Relaxed structures: CaPt5Sb

In CaPt5Sb, one Sb atom in 6 was replaced by In or Sn. All runs used one cell of 42 atoms, in which the atoms and the lattice relaxed.

CaPt5Sb (P-1), relaxed in HSE06:
{"group": "P-1", "cell": {"a": 5.315, "b": 5.343, "c": 10.681, "alpha": 103.36, "beta": 90.63, "gamma": 119.13}, "sites": [["Ca", "1a", 0, 0, 0], ["Ca", "1f", 0.5, 0, 0.5], ["Pt", "2i", 0.0149, 0.1353, 0.7175], ["Pt", "2i", 0.1298, 0.6972, 0.7259], ["Pt", "2i", 0.1568, 0.3365, 0.4974], ["Pt", "2i", 0.3298, 0.6002, 0.9378], ["Pt", "2i", 0.4239, 0.4176, 0.2851], ["Sb", "2i", 0.3967, 0.7969, 0.1821]]}

In substituting for Sb in CaPt5Sb (P-1), 1 in 6, relaxed in PBEsol (doubtful: the cells may differ in a second way, such as a distortion that only some of them made, so their differences needn't come from the stated change):
42
Lattice="-0.0535 -9.1555 0.0967 8.082 4.6241 -0.0466 -0.0156 -3.1598 10.2892" pbc="T T T"
Pt 2.567 -7.817 0.737
Pt 7.954 1.346 0.665
Pt 5.274 -3.15 0.776
Sb 5.347 -6.128 1.9
Sb 2.699 -1.604 1.858
Sb 8.033 -1.545 1.873
Pt 7.81 3.022 2.806
Pt 2.37 -6.169 2.921
Pt 1.462 -3.66 2.905
Pt 6.836 -3.631 2.941
Pt 5.089 -1.55 2.909
Pt 4.181 0.956 2.855
Pt 1.423 -8.722 3.038
Pt 4.114 -4.12 3.019
Pt 6.838 0.484 3.006
Ca 2.685 -1.57 5.147
Pt 5.278 -0.048 5.126
Pt 2.685 -7.676 5.223
Ca 5.337 -6.123 5.202
Pt 8.002 -4.661 5.151
Pt 2.589 -4.647 5.158
Pt 0.093 -3.052 5.184
Pt 5.387 -2.997 5.174
Ca 8.044 -1.538 5.168
Pt 6.629 0.97 7.224
Pt 6.582 -3.979 7.331
Pt 3.913 -3.613 7.318
Pt 1.182 -8.186 7.42
Pt 2.882 -6.13 7.388
Pt 5.611 -1.521 7.448
Pt 0.159 -10.72 7.519
Pt 3.855 -8.59 7.489
Pt 1.203 -4.047 7.484
Sb 2.668 -1.554 8.408
Sb 8.038 -1.507 8.447
In 5.356 -6.082 8.491
Pt 2.854 -4.607 9.621
Pt 7.968 -4.481 9.628
Pt 5.422 -8.94 9.673
Ca 2.633 -7.749 10.329
Ca 0.002 -3.153 10.287
Ca 5.33 -3.098 10.271

In substituting for Sb in CaPt5Sb (P-1), 1 in 6, relaxed in HSE06 (doubtful: the cells may differ in a second way, such as a distortion that only some of them made, so their differences needn't come from the stated change):
42
Lattice="-0.0403 -9.1733 0.0858 8.1158 4.6214 -0.0227 0.0124 -3.1533 10.3393" pbc="T T T"
Ca 0.012 0.002 0
Pt 2.656 1.303 0.623
Pt 8.013 1.302 0.675
Pt 5.314 -3.159 0.793
Sb 5.399 -6.118 1.918
Sb 2.745 -1.605 1.881
Sb 8.083 -1.541 1.9
Pt 7.834 3.027 2.806
Pt 2.369 -6.175 2.889
Pt 1.503 -3.626 2.919
Pt 5.104 -1.543 2.928
Pt 4.234 1.004 2.874
Pt 1.479 -8.761 3.019
Pt 4.162 -4.148 3.035
Pt 6.907 -3.609 2.966
Pt 6.9 0.463 3.029
Ca 5.387 -6.135 5.239
Pt 2.626 -4.673 5.179
Pt 8.086 -4.675 5.171
Pt 0.104 -3.05 5.217
Pt 5.418 -2.996 5.219
Ca 2.715 -1.571 5.175
Ca 8.093 -1.545 5.213
Pt 5.331 -0.049 5.161
Pt 2.694 -7.672 5.252
Pt 6.66 0.983 7.292
Pt 2.939 -6.147 7.449
Pt 6.626 -4.015 7.365
Pt 3.932 -3.593 7.375
Pt 3.872 -8.656 7.521
Pt 1.191 -8.175 7.473
Pt 1.21 -4.09 7.541
Pt 5.687 -1.529 7.528
Pt 0.217 -10.741 7.561
Sb 2.687 -1.569 8.446
In 5.4 -6.098 8.546
Sb 8.088 -1.528 8.511
Pt 5.451 -8.924 9.744
Pt 2.9 -4.599 9.694
Pt 8.007 -4.482 9.704
Ca 5.388 -3.085 10.33
Ca 2.678 -7.759 10.376

Sn substituting for Sb in CaPt5Sb (P-1), 1 in 6, relaxed in PBEsol (doubtful: the cells may differ in a second way, such as a distortion that only some of them made, so their differences needn't come from the stated change):
42
Lattice="-0.0207 -9.1566 0.0982 8.0707 4.5961 -0.0208 0.0298 -3.1619 10.2812" pbc="T T T"
Ca 0.018 -0.004 0
Pt 2.654 1.308 0.652
Pt 8.015 1.314 0.688
Pt 5.351 -3.186 0.753
Sb 0 -6.17 1.92
Sb 5.39 -6.153 1.922
Sb 2.717 -1.605 1.876
Pt 7.823 2.991 2.826
Pt 2.421 -6.181 2.909
Pt 1.5 -3.668 2.932
Pt 5.12 -1.579 2.903
Pt 4.201 0.934 2.888
Pt 1.472 -8.724 3.049
Pt 4.156 -4.131 3.008
Pt 6.877 -3.654 2.967
Pt 6.859 0.456 3.004
Pt 5.325 -0.086 5.136
Pt 2.718 -7.652 5.233
Ca 5.38 -6.146 5.204
Pt 2.654 -4.68 5.162
Pt 8.042 -4.686 5.18
Pt 0.088 -3.044 5.178
Pt 5.414 -3.023 5.19
Ca 2.706 -1.578 5.155
Ca 8.071 -1.563 5.183
Pt 3.929 -3.608 7.337
Pt 6.624 0.976 7.266
Pt 1.221 -8.183 7.412
Pt 2.942 -6.137 7.44
Pt 1.215 -4.067 7.435
Pt 6.591 -4.038 7.37
Pt 0.234 -10.72 7.526
Pt 3.889 -8.629 7.477
Pt 5.647 -1.543 7.461
Sb 2.689 -1.565 8.416
Sn 5.379 -6.117 8.488
Sb 8.065 -1.542 8.457
Pt 2.816 -4.549 9.633
Pt 5.447 -8.98 9.689
Pt 8.023 -4.492 9.654
Ca 2.699 -7.754 10.335
Ca 5.388 -3.118 10.288

Sn substituting for Sb in CaPt5Sb (P-1), 1 in 6, relaxed in HSE06 (doubtful: the cells may differ in a second way, such as a distortion that only some of them made, so their differences needn't come from the stated change):
42
Lattice="-0.0665 -9.1752 0.0959 8.1351 4.6453 -0.0478 -0.0218 -3.165 10.3222" pbc="T T T"
Ca 0.007 0.004 0
Pt 8.01 1.363 0.639
Pt 2.567 -7.862 0.715
Pt 5.223 -3.132 0.722
Sb -0.042 -6.174 1.927
Sb 5.372 -6.12 1.928
Sb 2.714 -1.594 1.886
Pt 7.835 3.05 2.796
Pt 2.352 -6.168 2.897
Pt 1.474 -3.629 2.906
Pt 6.87 -3.592 2.88
Pt 5.088 -1.539 2.903
Pt 4.22 0.999 2.85
Pt 1.426 -8.749 3.034
Pt 4.143 -4.136 3.029
Pt 6.892 0.475 2.982
Pt 8.016 -4.637 5.149
Pt 5.332 -0.042 5.132
Pt 2.694 -7.66 5.243
Ca 5.358 -6.129 5.213
Pt 2.588 -4.672 5.172
Pt 0.066 -3.063 5.218
Pt 5.443 -3.015 5.2
Ca 2.694 -1.567 5.164
Ca 8.088 -1.526 5.167
Pt 6.64 1.021 7.296
Pt 1.156 -8.172 7.419
Pt 6.586 -4.041 7.415
Pt 3.905 -3.578 7.353
Pt 3.836 -8.67 7.522
Pt 2.942 -6.149 7.454
Pt 1.187 -4.099 7.528
Pt 5.68 -1.527 7.475
Pt 0.194 -10.748 7.566
Sb 2.673 -1.568 8.428
Sn 5.359 -6.106 8.498
Sb 8.076 -1.513 8.451
Pt -0.039 -9.081 9.727
Pt 5.429 -8.972 9.736
Pt 2.872 -4.588 9.687
Ca 5.377 -3.092 10.308
Ca 2.634 -7.765 10.367
